Relaxed structures from a DFT study of Al on Ge's site in GeO2 (P3121)

They can include metastable forms and reference structures, such as a clean host or a free molecule. Learned potentials proposed many of the starting structures, and made any amorphous part.

The perfect supercell (42 Ge and 84 O atoms), relaxed in HSE06:
126
Lattice="-2.533 4.3873 -11.3955 12.6649 -4.3873 0 -10.1319 -8.7745 0" pbc="T T T"
O -9.363 -4.855 -10.851
O -4.297 -4.855 -10.851
O 0.769 -4.855 -10.851
O -6.83 -0.468 -10.851
O -1.764 -0.468 -10.851
O 3.302 -0.468 -10.851
O 8.368 -0.468 -10.851
O -3.779 -7.481 -10.04
O 1.287 -7.481 -10.039
O -6.312 -3.093 -10.04
O -1.246 -3.094 -10.04
O 3.82 -3.093 -10.04
O -3.779 1.294 -10.04
O 1.286 1.294 -10.039
Ge -10.353 -4.387 -9.496
Ge -5.287 -4.387 -9.496
Ge -0.221 -4.387 -9.496
Ge 4.845 -4.387 -9.496
Ge -2.754 0 -9.496
Ge 2.312 0 -9.496
Ge 7.378 0 -9.496
O -6.312 -5.681 -8.952
O -1.246 -5.681 -8.952
O 3.82 -5.681 -8.952
O -3.78 -1.293 -8.952
O 1.287 -1.294 -8.952
O 6.352 -1.293 -8.952
O -1.246 3.094 -8.952
O -1.764 -8.306 -8.14
O -9.363 -3.919 -8.141
O -4.297 -3.919 -8.14
O 0.769 -3.919 -8.14
O 5.835 -3.919 -8.14
O -1.764 0.468 -8.14
O 3.302 0.468 -8.141
Ge -6.222 -6.772 -7.597
Ge -1.156 -6.772 -7.597
Ge 3.91 -6.772 -7.597
Ge -3.689 -2.385 -7.596
Ge 1.377 -2.385 -7.597
Ge 6.443 -2.385 -7.597
Ge -1.156 2.002 -7.596
O -4.589 -7.013 -7.053
O 0.477 -7.013 -7.053
O -7.122 -2.625 -7.053
O -2.056 -2.625 -7.053
O 3.01 -2.625 -7.053
O 8.076 -2.625 -7.053
O 0.477 1.762 -7.053
O -7.122 -6.149 -6.241
O -2.056 -6.149 -6.241
O 3.01 -6.149 -6.241
O -4.589 -1.762 -6.241
O 0.477 -1.762 -6.241
O 5.543 -1.762 -6.241
O 10.609 -1.762 -6.241
Ge -8.755 -6.39 -5.697
Ge -3.689 -6.389 -5.697
Ge 1.377 -6.39 -5.697
Ge 6.443 -6.389 -5.697
Ge -1.156 -2.002 -5.697
Ge 3.91 -2.002 -5.697
Ge 8.976 -2.002 -5.697
O -1.764 -9.242 -5.153
O 3.302 -9.242 -5.153
O -4.297 -4.855 -5.154
O 0.769 -4.855 -5.153
O 5.835 -4.855 -5.153
O -1.764 -0.468 -5.153
O 3.302 -0.468 -5.154
O -8.845 -7.481 -4.342
O -3.779 -7.48 -4.342
O 1.287 -7.481 -4.342
O -6.312 -3.094 -4.342
O -1.246 -3.094 -4.342
O 3.82 -3.094 -4.342
O 8.885 -3.094 -4.342
Ge -2.754 -8.774 -3.798
Ge 2.312 -8.774 -3.798
Ge -5.287 -4.387 -3.798
Ge -0.221 -4.387 -3.798
Ge 4.845 -4.387 -3.798
Ge 9.911 -4.387 -3.798
Ge 2.312 0 -3.798
O 1.287 -10.068 -3.254
O -6.312 -5.681 -3.254
O -1.246 -5.681 -3.254
O 3.82 -5.681 -3.254
O 8.886 -5.681 -3.255
O 1.287 -1.294 -3.254
O 6.352 -1.293 -3.254
O -6.83 -8.307 -2.443
O -1.764 -8.307 -2.443
O 3.302 -8.306 -2.443
O -4.297 -3.919 -2.443
O 0.769 -3.919 -2.443
O 5.835 -3.919 -2.443
O 10.9 -3.919 -2.443
Ge 1.377 -11.159 -1.899
Ge -6.222 -6.772 -1.899
Ge -1.156 -6.772 -1.899
Ge 3.91 -6.772 -1.899
Ge -3.689 -2.385 -1.899
Ge 1.377 -2.385 -1.899
Ge 6.443 -2.385 -1.899
O 3.01 -11.4 -1.355
O -4.589 -7.012 -1.355
O 0.477 -7.013 -1.355
O 5.543 -7.013 -1.355
O -2.056 -2.626 -1.355
O 3.01 -2.626 -1.355
O 8.076 -2.625 -1.356
O 0.477 -10.536 -0.543
O -7.122 -6.149 -0.543
O -2.056 -6.149 -0.543
O 3.01 -6.149 -0.543
O 8.076 -6.149 -0.543
O 0.477 -1.762 -0.543
O 5.543 -1.762 -0.543
Ge -1.156 -10.777 0
Ge 3.91 -10.777 0
Ge -3.689 -6.389 0
Ge 1.377 -6.389 0.001
Ge 6.443 -6.389 0
Ge -1.156 -2.002 0
Ge 3.91 -2.002 0

A periodic cell (1 Al, 41 Ge and 84 O atoms, charge +1, net moment 2 μB), relaxed in HSE06:
126
Lattice="-2.533 4.3873 -11.3955 12.6649 -4.3873 0 -10.1319 -8.7745 0" pbc="T T T"
Ge -6.218 -1.995 -11.394
Ge 1.423 2.385 -11.354
O -9.38 -4.864 -10.877
O 0.764 -4.866 -10.853
O -6.822 -0.457 -10.853
O -4.289 -4.836 -10.837
O -1.741 -0.469 -10.843
O 3.288 -0.467 -10.848
O 8.392 -0.492 -10.71
O -3.852 -7.509 -10.117
O 1.27 -7.511 -10.056
O -6.319 -3.088 -10.039
O -1.254 -3.099 -10.04
O 3.825 -3.084 -10.033
O -3.642 1.314 -10.009
O 1.322 1.312 -9.995
Ge -10.343 -4.39 -9.498
Ge -5.294 -4.375 -9.484
Ge -0.222 -4.385 -9.5
Ge 4.838 -4.391 -9.504
Ge -2.709 -0.025 -9.454
Ge 2.325 -0.011 -9.471
Ge 7.233 0.065 -9.361
O -6.312 -5.684 -8.959
O -1.25 -5.682 -8.955
O 3.812 -5.685 -8.966
O -1.219 3.058 -8.992
O -3.757 -1.309 -8.941
O 1.288 -1.292 -8.928
O 6.295 -1.292 -8.9
O -1.764 -8.282 -8.142
O -9.357 -3.923 -8.146
O -4.305 -3.924 -8.125
O 0.761 -3.926 -8.138
O 5.838 -3.939 -8.146
O -1.708 0.432 -8.103
O 3.339 0.456 -8.132
Ge -6.212 -6.771 -7.599
Ge 3.917 -6.771 -7.608
Ge -1.138 -6.736 -7.58
Ge -3.692 -2.392 -7.578
Ge 1.37 -2.396 -7.582
Ge 6.425 -2.423 -7.554
Ge -1.134 1.994 -7.604
O -4.56 -7.005 -7.085
O 0.486 -7.032 -7.06
O -7.115 -2.622 -7.07
O 8.077 -2.607 -7.061
O 0.501 1.783 -7.058
O -2.062 -2.636 -7.027
O 3.003 -2.648 -7.034
O 0.483 -10.51 -6.276
O -7.096 -6.159 -6.228
O 3.019 -6.151 -6.249
O -2.05 -6.138 -6.229
O -4.597 -1.75 -6.235
O 0.48 -1.776 -6.218
O 5.533 -1.802 -6.199
Ge -8.739 -6.372 -5.7
Ge -3.692 -6.379 -5.702
Ge 1.391 -6.404 -5.705
Ge 6.433 -6.385 -5.703
Ge -1.159 -1.997 -5.683
Ge 3.891 -2.024 -5.675
Ge 8.99 -1.98 -5.711
O -1.765 -9.222 -5.174
O 3.316 -9.229 -5.154
O -4.315 -4.851 -5.166
O 0.753 -4.872 -5.184
O 5.807 -4.851 -5.166
O 3.296 -0.476 -5.154
O -1.75 -0.462 -5.124
O -3.786 -7.476 -4.353
O -6.339 -3.094 -4.353
O -8.846 -7.467 -4.341
O 1.292 -7.481 -4.342
O -1.237 -3.089 -4.322
O 3.786 -3.096 -4.298
O 8.903 -3.059 -4.349
Ge -2.756 -8.768 -3.813
Ge 2.32 -8.773 -3.799
Ge -5.311 -4.386 -3.811
Ge -0.241 -4.419 -3.833
Ge 4.835 -4.399 -3.794
Ge 9.893 -4.373 -3.795
Ge 2.333 0.039 -3.805
O 1.289 -10.069 -3.263
O -6.323 -5.687 -3.259
O -1.259 -5.691 -3.251
O 8.819 -5.641 -3.287
O 6.34 -1.285 -3.281
O 3.809 -5.687 -3.244
O 1.3 -1.267 -3.233
O 0.796 -3.964 -2.483
O -4.323 -3.903 -2.459
O -6.819 -8.306 -2.437
O -1.772 -8.315 -2.445
O 3.301 -8.321 -2.434
O 5.832 -3.917 -2.448
O 10.861 -3.914 -2.41
Ge 1.505 -2.474 -2.024
Ge 1.374 -11.151 -1.906
Ge -6.215 -6.764 -1.894
Ge -1.159 -6.784 -1.894
Ge 3.911 -6.786 -1.894
Ge -3.737 -2.354 -1.941
Ge 6.441 -2.377 -1.93
O -4.583 -7.004 -1.356
O 0.477 -7.014 -1.358
O 5.546 -7.02 -1.357
O 8.081 -2.592 -1.394
O -2.11 -2.493 -1.387
O 2.997 -11.427 -1.347
O 3.024 -2.707 -1.276
O 0.444 -1.751 -0.673
O -4.575 -10.523 -0.562
O 8.063 -6.126 -0.55
O 0.484 -10.554 -0.525
O -7.125 -6.156 -0.539
O 3.015 -6.162 -0.537
O -2.051 -6.144 -0.541
Ge 3.906 -10.784 -0.001
Ge -1.17 -10.736 -0.039
Ge 1.38 -6.396 0
Ge 6.434 -6.386 0
Al -1.232 -2.128 0

A periodic cell (1 Al, 41 Ge and 84 O atoms, net moment 1 μB), relaxed in HSE06:
126
Lattice="-2.533 4.3873 -11.3955 12.6649 -4.3873 0 -10.1319 -8.7745 0" pbc="T T T"
Ge -3.7 -6.371 -11.383
Ge 1.378 -6.391 -11.392
Ge -1.154 -2.009 -11.384
Ge 3.869 -2.005 -11.375
Al -3.578 2.523 -11.288
O -9.357 -4.853 -10.86
O -4.313 -4.826 -10.867
O -6.846 -0.46 -10.873
O 0.777 -4.855 -10.848
O -1.749 -0.479 -10.839
O 3.284 -0.464 -10.846
O 8.355 -0.397 -10.806
O -3.787 1.27 -10.122
O 1.292 -7.48 -10.036
O -3.822 -7.427 -10.007
O -6.312 -3.073 -10.033
O -1.241 -3.104 -10.031
O 3.802 -3.105 -10.032
O 1.276 1.303 -10.04
Ge -10.351 -4.394 -9.506
Ge -5.288 -4.374 -9.495
Ge -0.213 -4.394 -9.49
Ge 4.849 -4.39 -9.498
Ge -2.79 0.004 -9.522
Ge 2.298 0.014 -9.487
Ge 7.355 0.045 -9.492
O -6.319 -5.663 -8.952
O 3.833 -5.689 -8.951
O -3.778 -1.316 -8.959
O 6.314 -1.252 -8.951
O -1.257 3.09 -8.975
O -1.237 -5.686 -8.946
O 1.286 -1.292 -8.948
O 5.849 -3.907 -8.159
O -1.805 0.474 -8.152
O -1.833 -8.283 -8.086
O -9.363 -3.931 -8.146
O -4.297 -3.923 -8.134
O 0.785 -3.925 -8.141
O 3.295 0.483 -8.14
Ge -6.226 -6.757 -7.6
Ge -1.168 -6.767 -7.581
Ge 3.911 -6.785 -7.6
Ge -3.682 -2.388 -7.594
Ge 1.387 -2.388 -7.597
Ge 6.445 -2.362 -7.622
Ge -1.173 1.997 -7.615
O 3.022 -2.618 -7.057
O 8.081 -2.604 -7.081
O 0.462 1.758 -7.073
O -4.597 -7.001 -7.047
O 0.467 -7.029 -7.048
O -7.123 -2.642 -7.047
O -2.057 -2.64 -7.027
O -7.137 -6.134 -6.25
O 3.008 -6.161 -6.247
O -2.056 -6.115 -6.228
O -4.588 -1.764 -6.239
O 0.484 -1.767 -6.244
O 5.565 -1.776 -6.237
O 10.608 -1.76 -6.249
Ge -8.77 -6.395 -5.715
Ge -3.687 -6.386 -5.698
Ge 1.375 -6.398 -5.703
Ge 6.442 -6.389 -5.702
Ge -1.142 -2.009 -5.686
Ge 3.928 -1.994 -5.704
Ge 8.971 -1.995 -5.715
O 3.281 -9.252 -5.162
O 0.766 -4.858 -5.174
O 5.833 -4.857 -5.157
O -1.74 -0.463 -5.156
O 3.345 -0.443 -5.177
O -1.757 -9.242 -5.144
O -4.302 -4.853 -5.149
O -8.845 -7.493 -4.365
O 8.88 -3.105 -4.366
O -3.776 -7.476 -4.342
O 1.286 -7.477 -4.336
O -6.301 -3.077 -4.327
O -1.217 -3.075 -4.305
O 3.83 -3.084 -4.347
Ge -2.753 -8.771 -3.795
Ge 2.303 -8.781 -3.801
Ge -5.308 -4.402 -3.808
Ge -0.189 -4.389 -3.796
Ge 4.848 -4.38 -3.8
Ge 9.941 -4.359 -3.812
Ge 2.329 -0.005 -3.831
O -6.327 -5.687 -3.252
O 3.822 -5.673 -3.255
O 8.956 -5.694 -3.255
O 1.347 -1.343 -3.336
O 1.278 -10.071 -3.247
O -1.231 -5.669 -3.248
O 6.353 -1.288 -3.249
O -6.839 -8.312 -2.453
O 3.308 -8.31 -2.457
O 0.814 -3.929 -2.455
O 5.857 -3.921 -2.454
O -1.764 -8.299 -2.442
O -4.31 -3.929 -2.442
O 10.9 -3.912 -2.435
Ge 1.371 -11.149 -1.878
Ge -6.229 -6.786 -1.898
Ge -1.15 -6.768 -1.897
Ge 3.902 -6.773 -1.907
Ge -3.785 -2.378 -1.909
Ge 1.404 -2.373 -1.925
Ge 6.449 -2.383 -1.897
O 3.008 -11.387 -1.355
O -4.593 -7.017 -1.36
O 5.539 -7.01 -1.359
O 3.04 -2.632 -1.375
O 8.084 -2.619 -1.355
O 0.476 -7.024 -1.343
O -2.096 -2.627 -1.255
O 0.463 -1.693 -0.671
O -2.067 -6.126 -0.559
O 0.468 -10.517 -0.533
O -7.121 -6.155 -0.543
O 3.013 -6.166 -0.54
O 8.044 -6.146 -0.535
O 5.555 -1.769 -0.535
Ge -3.694 -6.387 -0.005
Ge 3.913 -2.003 -0.01

A periodic cell (1 Al, 41 Ge and 84 O atoms, charge -1), relaxed in HSE06:
126
Lattice="-2.533 4.3873 -11.3955 12.6649 -4.3873 0 -10.1319 -8.7745 0" pbc="T T T"
Ge -3.688 -6.391 -11.376
Ge -1.161 -1.994 -11.373
O -4.305 -4.846 -10.859
O -6.845 -0.471 -10.857
O 3.297 -0.469 -10.866
O 8.367 -0.431 -10.852
O -9.341 -4.858 -10.847
O 0.778 -4.868 -10.845
O -1.752 -0.471 -10.821
O 3.818 -3.086 -10.052
O 1.299 -7.487 -10.036
O -3.789 -7.446 -10.002
O -6.315 -3.089 -10.038
O -1.243 -3.111 -10.036
O -3.765 1.33 -10.036
O 1.289 1.294 -10.047
Ge -10.349 -4.404 -9.502
Ge -5.284 -4.381 -9.497
Ge -0.214 -4.397 -9.493
Ge 4.846 -4.372 -9.498
Ge -2.793 0.049 -9.506
Ge 2.315 0.001 -9.508
Ge 7.397 0.005 -9.531
O -3.771 -1.3 -8.961
O 1.295 -1.295 -8.958
O -6.313 -5.671 -8.947
O -1.239 -5.687 -8.944
O 3.816 -5.662 -8.946
O 6.324 -1.25 -8.943
O -1.232 3.089 -8.934
O -9.354 -3.915 -8.151
O -1.807 -8.303 -8.111
O -4.297 -3.917 -8.138
O 0.781 -3.921 -8.142
O 5.836 -3.901 -8.147
O -1.768 0.447 -8.13
O 3.301 0.473 -8.149
Ge -6.224 -6.769 -7.599
Ge -1.17 -6.785 -7.59
Ge 3.908 -6.767 -7.603
Ge -3.681 -2.377 -7.607
Ge 1.38 -2.382 -7.601
Ge 6.452 -2.36 -7.62
Ge -1.164 1.979 -7.595
O -7.123 -2.614 -7.059
O 3.013 -2.619 -7.056
O 8.074 -2.621 -7.053
O -4.599 -7.007 -7.037
O 0.467 -7.02 -7.047
O -2.057 -2.639 -7.044
O 0.471 1.745 -7.044
O 0.475 -1.754 -6.252
O 3.004 -6.157 -6.243
O -7.132 -6.146 -6.248
O -2.059 -6.136 -6.236
O -4.587 -1.763 -6.245
O 5.555 -1.766 -6.242
O 10.61 -1.769 -6.236
Ge -8.76 -6.4 -5.695
Ge -3.69 -6.38 -5.69
Ge 1.37 -6.39 -5.697
Ge 6.447 -6.39 -5.7
Ge -1.155 -2.002 -5.696
Ge 3.923 -1.998 -5.704
Ge 8.975 -2.007 -5.698
O 0.765 -4.857 -5.159
O 5.835 -4.859 -5.15
O -1.767 -0.471 -5.153
O 3.32 -0.46 -5.162
O 3.295 -9.253 -5.149
O -1.753 -9.244 -5.143
O -4.298 -4.849 -5.143
O -6.326 -3.104 -4.356
O 3.829 -3.093 -4.354
O -8.833 -7.488 -4.338
O -3.772 -7.479 -4.338
O 1.286 -7.483 -4.341
O -1.232 -3.095 -4.346
O 8.876 -3.103 -4.349
Ge -2.745 -8.77 -3.793
Ge 2.305 -8.78 -3.794
Ge -5.285 -4.375 -3.784
Ge -0.197 -4.372 -3.781
Ge 4.848 -4.383 -3.795
Ge 9.895 -4.404 -3.797
Ge 2.32 -0.017 -3.801
O -6.311 -5.68 -3.257
O 8.869 -5.693 -3.264
O 1.32 -1.327 -3.283
O 1.28 -10.067 -3.245
O -1.227 -5.672 -3.249
O 3.819 -5.673 -3.248
O 6.36 -1.286 -3.243
O -6.819 -8.309 -2.451
O 0.83 -3.926 -2.46
O 10.891 -3.913 -2.456
O -1.754 -8.295 -2.443
O 3.298 -8.302 -2.446
O -4.313 -3.911 -2.429
O 5.845 -3.914 -2.447
Ge 1.363 -11.167 -1.89
Ge -6.22 -6.774 -1.905
Ge -1.147 -6.76 -1.893
Ge 3.901 -6.768 -1.894
Ge -3.628 -2.39 -1.887
Ge 1.377 -2.37 -1.867
Ge 6.452 -2.383 -1.891
O 3.004 -11.392 -1.362
O -4.589 -7.014 -1.355
O 5.532 -7.019 -1.357
O -2.032 -2.595 -1.36
O 3.05 -2.621 -1.393
O 8.085 -2.62 -1.35
O 0.48 -7.012 -1.339
O 8.069 -6.135 -0.57
O 0.471 -10.519 -0.543
O -7.126 -6.16 -0.549
O -2.057 -6.152 -0.54
O 3.007 -6.156 -0.533
O 0.514 -1.752 -0.545
O 5.557 -1.766 -0.531
Ge 3.907 -10.792 -0.001
Ge -3.69 -6.385 0.001
Ge 6.455 -6.386 -0.019
Al -1.131 -1.963 -0.001
Ge 3.91 -2.009 -0.016

The perfect supercell (42 Ge and 84 O atoms), relaxed in DD-r2SCAN (33.9% exact exchange):
126
Lattice="-2.4979 4.3265 -11.2657 12.4895 -4.3265 0 -9.9916 -8.653 0" pbc="T T T"
O -9.242 -4.77 -10.735
O -4.247 -4.77 -10.735
O 0.749 -4.77 -10.735
O -6.744 -0.444 -10.735
O -1.749 -0.444 -10.735
O 3.247 -0.444 -10.735
O 8.243 -0.444 -10.735
O -3.738 -7.361 -9.918
O 1.258 -7.361 -9.918
O -6.236 -3.034 -9.918
O -1.24 -3.034 -9.918
O 3.756 -3.034 -9.918
O -3.738 1.292 -9.918
O 1.258 1.292 -9.918
Ge -10.227 -4.326 -9.388
Ge -5.231 -4.326 -9.388
Ge -0.235 -4.326 -9.388
Ge 4.761 -4.326 -9.388
Ge -2.733 0 -9.388
Ge 2.263 0 -9.388
Ge 7.259 0 -9.388
O -6.235 -5.618 -8.857
O -1.24 -5.619 -8.857
O 3.756 -5.618 -8.857
O -3.738 -1.292 -8.857
O 1.258 -1.292 -8.857
O 6.254 -1.292 -8.857
O -1.24 3.034 -8.857
O -1.748 -8.209 -8.04
O -9.243 -3.882 -8.04
O -4.246 -3.883 -8.04
O 0.749 -3.882 -8.04
O 5.745 -3.882 -8.04
O -1.749 0.444 -8.04
O 3.247 0.444 -8.04
Ge -6.128 -6.693 -7.51
Ge -1.132 -6.693 -7.51
Ge 3.864 -6.693 -7.51
Ge -3.63 -2.366 -7.51
Ge 1.366 -2.366 -7.51
Ge 6.362 -2.366 -7.51
Ge -1.132 1.96 -7.51
O -4.506 -6.917 -6.98
O 0.49 -6.916 -6.98
O -7.004 -2.59 -6.98
O -2.008 -2.59 -6.98
O 2.988 -2.59 -6.98
O 7.983 -2.59 -6.98
O 0.49 1.736 -6.98
O 0.49 -10.389 -6.163
O -7.004 -6.063 -6.163
O -2.008 -6.063 -6.163
O 2.988 -6.063 -6.162
O -4.506 -1.736 -6.162
O 0.49 -1.736 -6.163
O 5.485 -1.736 -6.163
Ge -8.626 -6.286 -5.632
Ge -3.63 -6.286 -5.632
Ge 1.366 -6.286 -5.632
Ge 6.362 -6.287 -5.632
Ge -1.132 -1.96 -5.632
Ge 3.864 -1.96 -5.632
Ge 8.86 -1.96 -5.632
O -1.749 -9.097 -5.102
O 3.247 -9.097 -5.102
O -4.247 -4.77 -5.102
O 0.749 -4.77 -5.102
O 5.745 -4.77 -5.102
O -1.749 -0.444 -5.102
O 3.247 -0.444 -5.102
O -8.734 -7.361 -4.285
O -3.738 -7.361 -4.285
O 1.258 -7.361 -4.285
O -6.236 -3.034 -4.285
O -1.24 -3.034 -4.285
O 3.756 -3.034 -4.285
O 8.752 -3.034 -4.285
Ge -2.733 -8.653 -3.755
Ge 2.263 -8.653 -3.755
Ge -5.231 -4.326 -3.755
Ge -0.235 -4.326 -3.755
Ge 4.761 -4.326 -3.755
Ge 9.757 -4.326 -3.755
Ge 2.263 0 -3.755
O 1.258 -9.945 -3.225
O -6.236 -5.619 -3.224
O -1.24 -5.619 -3.225
O 3.756 -5.619 -3.224
O 8.752 -5.618 -3.224
O 1.258 -1.292 -3.225
O 6.254 -1.292 -3.224
O -6.745 -8.209 -2.407
O -1.749 -8.209 -2.408
O 3.247 -8.209 -2.408
O -4.246 -3.883 -2.408
O 0.749 -3.882 -2.407
O 5.745 -3.883 -2.408
O 10.741 -3.882 -2.407
Ge 1.366 -11.019 -1.877
Ge -6.128 -6.693 -1.877
Ge -1.132 -6.693 -1.877
Ge 3.864 -6.693 -1.877
Ge -3.63 -2.366 -1.877
Ge 1.366 -2.366 -1.877
Ge 6.362 -2.366 -1.877
O 2.988 -11.243 -1.347
O -4.506 -6.917 -1.347
O 0.49 -6.917 -1.347
O 5.485 -6.917 -1.347
O -2.008 -2.59 -1.347
O 2.988 -2.59 -1.347
O 7.983 -2.59 -1.347
O -4.506 -10.389 -0.53
O 0.49 -10.389 -0.53
O -7.004 -6.063 -0.53
O -2.008 -6.063 -0.53
O 2.988 -6.063 -0.53
O 7.983 -6.063 -0.53
O 0.49 -1.736 -0.53
Ge -1.132 -10.613 0
Ge 3.864 -10.613 0
Ge -3.63 -6.286 0
Ge 1.366 -6.286 0
Ge 6.362 -6.287 0
Ge -1.132 -1.96 0
Ge 3.864 -1.96 0

A periodic cell (1 Al, 41 Ge and 84 O atoms, charge +1, net moment 2 μB), relaxed in DD-r2SCAN (33.9% exact exchange):
126
Lattice="-2.4979 4.3265 -11.2657 12.4895 -4.3265 0 -9.9916 -8.653 0" pbc="T T T"
Ge 1.417 2.368 -11.225
O -9.255 -4.781 -10.756
O 0.743 -4.779 -10.737
O -4.239 -4.747 -10.722
O -6.739 -0.435 -10.739
O -1.737 -0.432 -10.728
O 3.248 -0.44 -10.732
O 8.259 -0.462 -10.614
O -3.806 -7.382 -9.991
O 1.241 -7.392 -9.935
O -6.244 -3.029 -9.918
O -1.244 -3.028 -9.918
O 3.765 -3.022 -9.914
O -3.636 1.306 -9.864
O 1.297 1.306 -9.879
Ge -10.215 -4.329 -9.387
Ge -5.238 -4.313 -9.376
Ge -0.237 -4.317 -9.393
Ge 4.754 -4.329 -9.397
Ge 2.283 -0.013 -9.367
Ge -2.703 -0.022 -9.343
Ge 7.113 0.072 -9.242
O -6.235 -5.622 -8.866
O -1.246 -5.612 -8.86
O 3.745 -5.62 -8.872
O -1.212 2.998 -8.9
O -3.716 -1.318 -8.846
O 1.267 -1.293 -8.838
O 6.205 -1.29 -8.802
O -1.738 -8.178 -8.046
O -9.238 -3.883 -8.043
O -4.256 -3.893 -8.022
O 0.742 -3.887 -8.039
O 5.747 -3.903 -8.046
O -1.698 0.407 -8.005
O 3.287 0.431 -8.034
Ge -6.117 -6.691 -7.514
Ge -1.112 -6.651 -7.494
Ge 3.871 -6.688 -7.521
Ge -3.633 -2.379 -7.489
Ge 1.362 -2.375 -7.496
Ge 6.348 -2.407 -7.466
Ge -1.112 1.95 -7.52
O -4.476 -6.913 -7.015
O 0.501 -6.926 -6.986
O -6.996 -2.583 -7
O -2.013 -2.602 -6.954
O 2.981 -2.613 -6.959
O 7.984 -2.579 -6.978
O 0.513 1.759 -6.987
O 0.496 -10.363 -6.198
O -6.978 -6.071 -6.153
O 2.999 -6.061 -6.168
O -2.003 -6.046 -6.152
O -4.513 -1.729 -6.154
O 5.476 -1.775 -6.123
O 0.492 -1.744 -6.144
Ge -8.61 -6.267 -5.637
Ge -3.633 -6.276 -5.64
Ge 1.383 -6.296 -5.637
Ge 6.351 -6.282 -5.639
Ge -1.134 -1.952 -5.62
Ge 3.847 -1.979 -5.61
Ge 8.877 -1.94 -5.641
O -1.746 -9.077 -5.122
O 3.264 -9.081 -5.102
O -4.271 -4.769 -5.119
O 0.739 -4.782 -5.127
O 5.72 -4.765 -5.115
O -1.734 -0.437 -5.071
O 3.245 -0.449 -5.102
O -3.742 -7.356 -4.299
O 1.266 -7.359 -4.285
O -8.735 -7.345 -4.288
O -6.269 -3.038 -4.301
O -1.23 -3.029 -4.27
O 8.773 -3 -4.286
O 3.724 -3.034 -4.24
Ge -2.732 -8.645 -3.77
Ge 2.275 -8.648 -3.755
Ge -0.257 -4.355 -3.788
Ge -5.263 -4.329 -3.773
Ge 4.754 -4.336 -3.751
Ge 2.283 0.04 -3.763
Ge 9.742 -4.315 -3.747
O 8.691 -5.584 -3.254
O 6.244 -1.282 -3.251
O 1.264 -9.943 -3.233
O -6.253 -5.63 -3.233
O -1.253 -5.628 -3.222
O 3.746 -5.62 -3.214
O 1.27 -1.261 -3.203
O -6.736 -8.21 -2.401
O -1.754 -8.216 -2.41
O 3.248 -8.217 -2.397
O -4.284 -3.873 -2.427
O 0.773 -3.922 -2.446
O 5.745 -3.878 -2.413
O 10.704 -3.876 -2.371
Ge 1.501 -2.453 -2.012
Ge 1.364 -11.008 -1.885
Ge -6.123 -6.686 -1.874
Ge -1.135 -6.703 -1.872
Ge 3.866 -6.699 -1.869
Ge -3.667 -2.351 -1.923
Ge 6.364 -2.356 -1.909
O 7.991 -2.558 -1.384
O -2.051 -2.497 -1.399
O 2.975 -11.27 -1.338
O -4.502 -6.909 -1.35
O 0.489 -6.911 -1.347
O 5.491 -6.915 -1.349
O 3.007 -2.662 -1.272
O 0.466 -1.728 -0.64
O -4.487 -10.374 -0.548
O 0.496 -10.405 -0.513
O -7.008 -6.069 -0.526
O -2.006 -6.058 -0.528
O 2.99 -6.064 -0.524
O 7.986 -6.047 -0.537
Ge -1.146 -10.57 -0.037
Ge 3.86 -10.619 0
Ge -3.628 -6.28 0
Ge 1.367 -6.28 0.001
Ge 6.364 -6.281 -0.003
Al -1.226 -2.118 0.001
